Relaxed structures: MoTeSe on PtTe2

In the stack, the two sheets are strained by up to about 3% to share a cell.

The stack (Mo4Pt3Se4Te10), relaxed in r2SCAN+rVV10:
21
Lattice="6.8537 0 0 -3.4269 5.9355 0 0 0 23.8624" pbc="T T F"
Te -1.141 1.978 6.997
Te 2.284 3.958 6.998
Te -1.143 5.935 6.998
Pt 0 0 8.408
Pt 3.427 1.978 8.404
Pt 0 3.957 8.408
Te 4.565 0.005 9.812
Te 1.149 1.978 9.808
Te 4.567 3.953 9.814
Se 3.736 2.147 13.398
Se 0.305 2.15 13.409
Se -1.401 5.119 13.402
Se 2.026 5.113 13.405
Mo 0.311 0.17 15.01
Mo 3.738 0.17 15.01
Mo -1.405 3.139 15.011
Mo 2.023 3.137 15.011
Te 0.31 2.148 16.862
Te 3.737 2.148 16.861
Te -1.403 5.116 16.861
Te 2.024 5.116 16.861
